Relaxed point defects in SrAlSiN3 (P21)

Each is one defect in a periodic cell, named by the atoms that it adds and removes. Nearby atoms may have rearranged, and its site needn't be the most stable one. Unless it was free, the lattice is the bulk crystal's, which may come from another functional.

One N vacancy (Al12N35Si12Sr12, charge +3), loosely relaxed in r2SCAN:
71
Lattice="0.087 0 9.9812 0 -10.3206 0 8.4952 -5.1603 -4.9975" pbc="T T T"
N 6.629 -6.916 -3.057
N 6.638 -12.099 -3.035
Si 6.173 -5.246 -2.681
Si 6.191 -10.357 -2.63
Si 7.998 -7.806 -2.371
N 7.624 -14.683 -2.019
Si 7.652 -13.005 -2.047
N 7.58 -9.502 -1.977
N 4.914 -10.354 -1.492
N 4.941 -5.161 -1.504
Sr 5.322 -7.738 -1.037
Al 3.15 -10.416 -0.895
Al 3.186 -5.237 -0.881
Sr 4.961 -12.908 -0.84
N 8.381 -12.212 -0.799
N 8.323 -7.054 -0.844
N 2.585 -7.037 -0.797
N 2.557 -1.871 -0.811
Al 2.928 -7.862 0.743
N 2.974 -9.647 0.827
Al 8.206 -7.838 0.844
N 3.078 -4.459 0.801
Al 8.224 -13.014 0.906
Sr 0.473 -10.459 0.859
Sr 0.513 -5.093 0.912
Al 2.49 -2.673 0.871
Sr 6.225 -10.328 0.952
Sr 6.208 -5.169 0.956
N 6.49 -12.895 1.532
N 6.463 -7.742 1.486
N 0.759 -2.607 1.473
N 3.789 -12.081 1.948
N 3.802 -6.924 2.007
Si 3.393 -5.202 2.342
Si 3.39 -10.392 2.372
Si 5.165 -12.962 2.633
Si 5.214 -7.822 2.645
N 4.782 -9.51 2.996
N 4.768 -4.342 3.019
N 2.078 -5.193 3.425
N 2.11 -10.29 3.483
N 7.803 -10.339 3.478
N 7.794 -5.172 3.465
Sr 7.983 -12.917 3.937
Sr 8.052 -7.762 3.987
Al 0.411 -10.436 4.142
Al 6.064 -10.418 4.117
Al 6.058 -5.265 4.109
Al 0.385 -5.214 4.12
Sr 2.389 -2.583 4.071
N 5.49 -12.208 4.173
Sr 2.486 -7.747 4.183
N 5.505 -7.062 4.171
Al 5.374 -13.017 5.838
N 0.253 -9.635 5.802
N 5.948 -9.648 5.812
Al 5.418 -7.839 5.848
N 0.262 -4.479 5.81
N 5.956 -4.472 5.792
Sr 3.411 -10.354 5.939
Sr 3.388 -5.15 5.925
N 3.684 -2.579 6.543
N 3.708 -7.726 6.558
N 0.991 -1.77 6.933
N 1.008 -6.934 6.964
Si 0.589 -10.399 7.336
Si 0.599 -5.229 7.347
Si 2.377 -7.821 7.622
Si 2.354 -2.643 7.624
N 1.975 -9.507 7.997
N 1.984 -4.35 8.008

One N vacancy (Al12N35Si12Sr12, charge +1), loosely relaxed in r2SCAN:
71
Lattice="0.087 0 9.9812 0 -10.3206 0 8.4952 -5.1603 -4.9975" pbc="T T T"
N 6.64 -12.084 -3.058
N 6.604 -6.931 -3.025
Si 6.205 -10.38 -2.644
Si 6.193 -5.236 -2.647
Si 7.99 -7.809 -2.363
Si 7.979 -12.983 -2.334
N 7.602 -14.682 -1.999
N 7.591 -9.508 -1.983
N 4.923 -10.345 -1.5
N 4.916 -5.167 -1.503
Sr 5.169 -12.903 -0.952
Sr 5.198 -7.744 -0.964
Al 3.175 -10.427 -0.875
Al 3.173 -5.247 -0.866
N 8.338 -12.218 -0.825
N 8.331 -7.056 -0.833
N 2.584 -7.049 -0.796
N 2.627 -1.899 -0.82
N 3.01 -9.643 0.823
N 3.048 -4.481 0.822
Al 8.204 -13.005 0.864
Sr 0.488 -10.388 0.914
Sr 6.209 -10.326 0.939
Al 2.599 -7.847 0.857
Al 8.201 -7.835 0.855
Sr 6.204 -5.164 0.938
Sr 0.504 -5.144 0.935
Al 2.511 -2.679 0.862
N 6.472 -12.901 1.508
N 6.461 -7.734 1.498
N 0.764 -2.592 1.48
N 3.783 -12.088 1.97
N 3.774 -6.94 1.998
Si 3.389 -10.389 2.365
Si 3.389 -5.223 2.357
Si 5.172 -12.966 2.627
Si 5.184 -7.817 2.636
N 4.787 -9.517 2.999
N 4.78 -4.351 3.009
N 2.111 -10.298 3.493
N 7.808 -10.325 3.489
N 2.1 -5.165 3.476
N 7.801 -5.166 3.481
Sr 8.024 -12.902 3.989
Sr 8.054 -7.752 4.014
Al 0.384 -10.419 4.129
Al 6.066 -10.419 4.117
Sr 2.421 -7.734 4.144
Al 6.062 -5.263 4.114
Al 0.377 -5.248 4.126
Sr 2.379 -2.579 4.059
N 5.511 -12.215 4.162
N 5.506 -7.061 4.172
Al 5.402 -13.002 5.841
N 0.249 -9.64 5.811
N 5.945 -9.636 5.805
N 0.245 -4.48 5.814
N 5.951 -4.479 5.802
Sr 3.407 -10.335 5.939
Al 5.403 -7.836 5.861
Sr 3.405 -5.154 5.933
N 3.681 -7.731 6.539
N 3.679 -2.579 6.504
N 0.99 -6.936 6.962
N 0.992 -1.775 6.962
Si 0.592 -10.394 7.344
Si 0.594 -5.23 7.347
Si 2.368 -7.815 7.632
Si 2.382 -2.648 7.625
N 1.982 -9.516 8.007
N 1.985 -4.352 8

One N vacancy (Al12N35Si12Sr12, charge -1), loosely relaxed in r2SCAN:
71
Lattice="0.087 0 9.9812 0 -10.3206 0 8.4952 -5.1603 -4.9975" pbc="T T T"
N 6.539 -12.09 -2.98
N 6.558 -6.943 -3.005
Si 6.181 -10.381 -2.626
Si 6.177 -5.229 -2.622
Si 7.982 -7.801 -2.378
Si 7.922 -12.994 -2.231
N 7.579 -9.5 -1.975
N 7.502 -14.723 -1.832
N 4.928 -10.295 -1.473
N 4.903 -5.068 -1.528
N 2.985 -7.095 -1.041
Sr 5.189 -12.886 -0.885
Al 3.187 -10.407 -0.881
Sr 5.312 -7.77 -0.883
Al 3.211 -5.26 -0.899
N 8.335 -7.086 -0.822
N 2.654 -1.9 -0.832
N 8.171 -12.157 -0.69
Al 2.545 -7.763 0.64
N 3.092 -9.629 0.808
N 3.056 -4.48 0.802
Al 2.498 -2.676 0.847
Al 8.198 -13.009 0.944
Al 8.229 -7.85 0.88
Sr 6.191 -5.157 0.922
Sr 6.233 -10.354 0.959
Sr 0.529 -10.105 1.031
Sr 0.506 -5.248 1.017
N 6.501 -7.768 1.498
N 0.763 -2.563 1.482
N 6.464 -12.933 1.578
N 3.865 -6.911 1.921
N 3.782 -12.104 1.975
Si 3.395 -10.387 2.332
Si 3.391 -5.248 2.327
Si 5.211 -7.808 2.622
Si 5.159 -12.976 2.671
N 4.778 -9.51 3.021
N 4.752 -4.357 3.052
N 2.079 -10.34 3.443
N 2.063 -5.203 3.429
N 7.792 -10.312 3.494
N 7.838 -5.135 3.505
Sr 2.297 -7.767 3.885
Sr 2.365 -2.612 4.022
Sr 8.032 -12.905 4.094
Al 0.361 -10.441 4.149
Al 6.062 -10.409 4.132
Sr 8.106 -7.719 4.09
N 5.583 -7.058 4.145
Al 0.345 -5.257 4.146
Al 6.093 -5.258 4.123
N 5.477 -12.201 4.198
N 0.257 -9.648 5.828
N 5.935 -9.642 5.817
Al 5.379 -7.845 5.818
N 0.292 -4.483 5.832
N 5.98 -4.469 5.808
Al 5.374 -13.003 5.881
Sr 3.39 -10.333 5.859
Sr 3.384 -5.182 5.906
N 3.582 -7.772 6.242
N 3.627 -2.599 6.455
N 0.981 -6.948 7.05
N 0.988 -1.775 6.986
Si 0.619 -10.385 7.361
Si 0.6 -5.238 7.381
Si 2.448 -7.828 7.532
Si 2.385 -2.656 7.624
N 2.041 -9.524 7.949
N 1.983 -4.358 8.019

One N vacancy (Al12N35Si12Sr12, charge -3), loosely relaxed in r2SCAN:
71
Lattice="0.087 0 9.9812 0 -10.3206 0 8.4952 -5.1603 -4.9975" pbc="T T T"
N 6.328 -11.954 -3.155
N 6.542 -7.009 -2.953
Si 6.149 -10.353 -2.697
Si 6.144 -5.31 -2.554
Si 7.993 -7.83 -2.324
N 7.605 -9.535 -2.03
N 7.418 -4.654 -1.699
N 4.911 -10.204 -1.471
N 4.753 -5.225 -1.537
Sr 5.485 -12.958 -1.148
Sr 5.058 -7.725 -0.87
Al 3.183 -10.43 -0.822
N 8.447 -7.16 -0.793
Al 3.088 -5.262 -0.813
N 2.711 -1.926 -0.847
N 2.472 -7.063 -0.719
Al 8.257 -13.025 0.75
N 2.985 -9.626 0.844
Sr 6.235 -5.168 0.834
Sr 0.4 -4.987 0.765
Al 2.519 -2.645 0.849
Sr 6.201 -10.318 0.889
Al 8.256 -7.893 0.871
N 2.987 -4.46 0.852
Sr 0.347 -10.287 1.085
Al 2.443 -7.776 1.064
N 6.491 -12.873 1.388
N 6.536 -7.752 1.525
N 0.77 -2.52 1.508
N 3.804 -12.067 1.938
N 3.934 -6.866 1.91
Si 0.345 -7.519 2.177
Si 3.37 -10.377 2.365
Si 3.413 -5.215 2.355
Si 5.209 -12.958 2.54
Si 5.228 -7.785 2.62
N 4.853 -4.331 2.919
N 4.782 -9.484 2.967
N 7.727 -10.326 3.412
N 7.79 -5.156 3.532
N 2.171 -10.363 3.589
N 2.277 -5.1 3.633
N 0.037 -7.132 4.047
Al 0.451 -5.319 4.01
Sr 2.439 -2.596 4.023
Sr 8.009 -12.881 4.089
N 5.486 -12.227 4.098
Al 6.018 -10.414 4.103
Sr 2.524 -7.751 4.116
Sr 8.02 -7.706 4.057
Al 6.035 -5.23 4.125
Al 0.381 -10.462 4.166
N 5.484 -7.034 4.184
N 5.914 -9.544 5.741
Al 5.349 -13.001 5.818
N 0.254 -4.547 5.774
N 0.284 -9.676 5.863
Al 5.367 -7.806 5.893
N 5.897 -4.523 5.851
Sr 3.419 -10.366 6.017
Sr 3.356 -5.179 6.022
N 3.565 -2.652 6.416
N 3.657 -7.747 6.609
N 0.972 -6.961 6.977
N 0.964 -1.793 7.043
Si 0.542 -5.259 7.323
Si 0.579 -10.401 7.398
Si 2.371 -2.679 7.637
Si 2.333 -7.828 7.696
N 1.976 -9.541 8.042
N 1.894 -4.36 8.057

One N vacancy (Al12N35Si12Sr12, charge -2, atomic moments summing to 0.3 μB), loosely relaxed in r2SCAN:
71
Lattice="0.087 0 9.9812 0 -10.3206 0 8.4952 -5.1603 -4.9975" pbc="T T T"
N 6.482 -12.069 -2.951
N 6.553 -6.955 -2.991
Si 6.163 -10.372 -2.62
Si 6.176 -5.236 -2.62
Si 7.981 -7.808 -2.375
Si 7.956 -12.99 -2.346
N 7.569 -9.501 -1.965
N 7.513 -14.72 -1.865
N 4.906 -10.251 -1.478
N 4.918 -5.081 -1.494
N 2.939 -7.084 -1.012
Sr 5.232 -12.883 -0.897
Al 3.181 -10.401 -0.871
Sr 5.284 -7.749 -0.87
Al 3.211 -5.255 -0.888
N 8.345 -7.08 -0.824
N 2.661 -1.901 -0.83
N 8.136 -12.16 -0.726
Al 2.525 -7.752 0.701
N 3.125 -9.626 0.814
N 3.054 -4.481 0.81
Al 8.191 -13 0.903
Sr 6.228 -10.347 0.94
Al 8.236 -7.849 0.874
Al 2.491 -2.682 0.85
Sr 0.499 -5.346 1.032
Sr 6.191 -5.17 0.951
Sr 0.556 -10.016 1.057
N 6.515 -7.782 1.496
N 0.76 -2.589 1.487
N 6.46 -12.937 1.567
N 3.917 -6.893 1.925
N 3.779 -12.109 1.979
Si 3.408 -10.388 2.34
Si 3.388 -5.253 2.332
Si 5.233 -7.81 2.629
Si 5.157 -12.976 2.667
N 4.797 -9.513 3.019
N 4.748 -4.352 3.056
N 2.068 -5.202 3.445
N 2.112 -10.348 3.476
N 7.799 -10.304 3.48
N 7.808 -5.158 3.471
Sr 2.304 -7.754 3.898
Sr 8.01 -12.926 3.988
Sr 2.362 -2.611 4.024
Al 0.365 -10.427 4.132
Al 6.073 -10.411 4.132
Sr 8.127 -7.719 4.123
Al 0.336 -5.273 4.14
Al 6.082 -5.265 4.136
N 5.482 -12.203 4.194
N 5.598 -7.07 4.156
N 0.257 -9.641 5.819
N 5.935 -9.639 5.814
Al 5.386 -7.846 5.83
N 0.305 -4.476 5.821
N 5.904 -4.502 5.82
Al 5.382 -13.006 5.88
Sr 3.397 -10.332 5.87
Sr 3.365 -5.187 5.903
N 3.602 -7.776 6.283
N 3.622 -2.599 6.448
N 0.996 -6.936 7.006
N 0.991 -1.775 6.988
Si 0.608 -10.387 7.353
Si 0.603 -5.232 7.368
Si 2.443 -7.823 7.546
Si 2.391 -2.655 7.625
N 2.02 -9.521 7.958
N 1.99 -4.357 8.013

One N vacancy (Al12N35Si12Sr12, atomic moments summing to 0.5 μB), loosely relaxed in r2SCAN:
71
Lattice="0.087 0 9.9812 0 -10.3206 0 8.4952 -5.1603 -4.9975" pbc="T T T"
N 6.529 -12.084 -2.992
N 6.576 -6.952 -2.997
Si 6.177 -10.38 -2.627
Si 6.167 -5.252 -2.626
Si 7.912 -13.033 -2.376
Si 7.981 -7.819 -2.359
N 7.587 -9.522 -1.979
N 7.523 -14.726 -1.893
N 4.904 -10.3 -1.483
N 4.883 -5.162 -1.511
Sr 5.162 -12.907 -0.934
N 8.328 -12.239 -0.851
Al 3.166 -10.404 -0.866
Sr 5.188 -7.742 -0.929
N 2.673 -7.053 -0.879
Al 3.165 -5.244 -0.876
N 8.351 -7.079 -0.828
N 2.627 -1.888 -0.822
Al 8.204 -13.009 0.85
N 3.04 -9.606 0.822
Al 2.603 -7.763 0.836
N 3.057 -4.466 0.814
Sr 6.209 -10.323 0.93
Al 8.225 -7.852 0.857
Sr 6.198 -5.166 0.924
Al 2.502 -2.67 0.861
Sr 0.491 -10.29 0.978
Sr 0.524 -5.201 0.984
N 6.47 -12.898 1.497
N 6.503 -7.758 1.495
N 0.76 -2.583 1.49
N 3.789 -12.08 1.971
N 3.89 -6.895 1.954
Si 3.408 -5.222 2.343
Si 3.395 -10.373 2.351
Si 5.186 -12.961 2.63
Si 5.231 -7.808 2.634
N 4.793 -9.507 3.01
N 4.787 -4.34 3.018
N 2.095 -10.301 3.467
N 7.811 -10.333 3.497
N 2.112 -5.171 3.467
N 7.816 -5.152 3.503
Sr 8.068 -12.909 4.044
Sr 2.4 -7.737 4.03
Sr 2.38 -2.589 4.035
Al 0.37 -10.432 4.142
Al 6.072 -10.419 4.128
Sr 8.09 -7.75 4.056
Al 0.377 -5.275 4.118
Al 6.074 -5.256 4.126
N 5.523 -12.219 4.169
N 5.554 -7.062 4.169
N 0.252 -9.649 5.822
N 5.933 -9.644 5.813
Al 5.401 -7.845 5.85
N 0.262 -4.498 5.807
N 5.938 -4.489 5.819
Al 5.381 -13.005 5.854
Sr 3.393 -10.329 5.924
Sr 3.389 -5.167 5.932
N 3.652 -7.75 6.438
N 3.644 -2.585 6.478
N 0.984 -6.94 6.963
N 0.986 -1.772 6.972
Si 0.594 -10.39 7.355
Si 0.591 -5.238 7.35
Si 2.388 -7.816 7.589
Si 2.374 -2.646 7.625
N 1.988 -9.51 7.994
N 1.972 -4.346 8.004

One N vacancy (Al12N35Si12Sr12, charge +2, atomic moments summing to 0.4 μB), loosely relaxed in r2SCAN:
71
Lattice="0.087 0 9.9812 0 -10.3206 0 8.4952 -5.1603 -4.9975" pbc="T T T"
N 6.624 -12.092 -3.038
N 6.613 -6.924 -3.038
Si 6.18 -5.24 -2.665
Si 6.197 -10.367 -2.635
Si 7.994 -7.807 -2.369
Si 7.816 -12.994 -2.196
N 7.602 -14.685 -1.995
N 7.585 -9.505 -1.979
N 4.919 -10.348 -1.496
N 4.927 -5.167 -1.506
Sr 5.257 -7.745 -1
Sr 5.072 -12.91 -0.901
Al 3.164 -10.421 -0.886
Al 3.182 -5.24 -0.876
N 8.35 -12.21 -0.805
N 8.325 -7.057 -0.838
N 2.592 -7.042 -0.805
N 2.6 -1.887 -0.818
N 3.002 -9.648 0.823
Al 2.769 -7.853 0.793
N 3.064 -4.472 0.811
Al 8.211 -13.011 0.887
Sr 0.481 -10.41 0.895
Sr 6.218 -10.322 0.946
Al 8.203 -7.837 0.851
Sr 6.208 -5.16 0.948
Sr 0.511 -5.116 0.929
Al 2.503 -2.677 0.864
N 6.48 -12.895 1.52
N 6.462 -7.736 1.491
N 0.763 -2.593 1.475
N 3.787 -12.086 1.961
N 3.791 -6.931 1.999
Si 3.391 -10.393 2.368
Si 3.391 -5.212 2.35
Si 5.171 -12.964 2.632
Si 5.2 -7.82 2.64
N 4.784 -9.514 2.999
N 4.775 -4.347 3.015
N 2.106 -10.293 3.481
N 7.806 -10.337 3.487
N 2.092 -5.181 3.454
N 7.8 -5.17 3.475
Sr 8.003 -12.916 3.962
Sr 8.054 -7.759 4.004
Al 0.396 -10.429 4.137
Al 6.064 -10.418 4.119
Al 6.062 -5.264 4.111
Al 0.382 -5.231 4.124
Sr 2.382 -2.584 4.062
N 5.501 -12.212 4.17
Sr 2.447 -7.741 4.159
N 5.504 -7.061 4.17
Al 5.385 -13.01 5.84
N 0.253 -9.637 5.806
N 5.946 -9.642 5.81
N 0.255 -4.48 5.812
N 5.955 -4.475 5.796
Sr 3.407 -10.343 5.938
Al 5.41 -7.838 5.852
Sr 3.397 -5.152 5.931
N 3.692 -7.731 6.54
N 3.678 -2.58 6.518
N 0.992 -1.772 6.948
N 0.999 -6.934 6.963
Si 0.591 -10.396 7.34
Si 0.594 -5.228 7.348
Si 2.373 -7.819 7.622
Si 2.368 -2.647 7.624
N 1.979 -9.512 8.002
N 1.984 -4.352 8.005
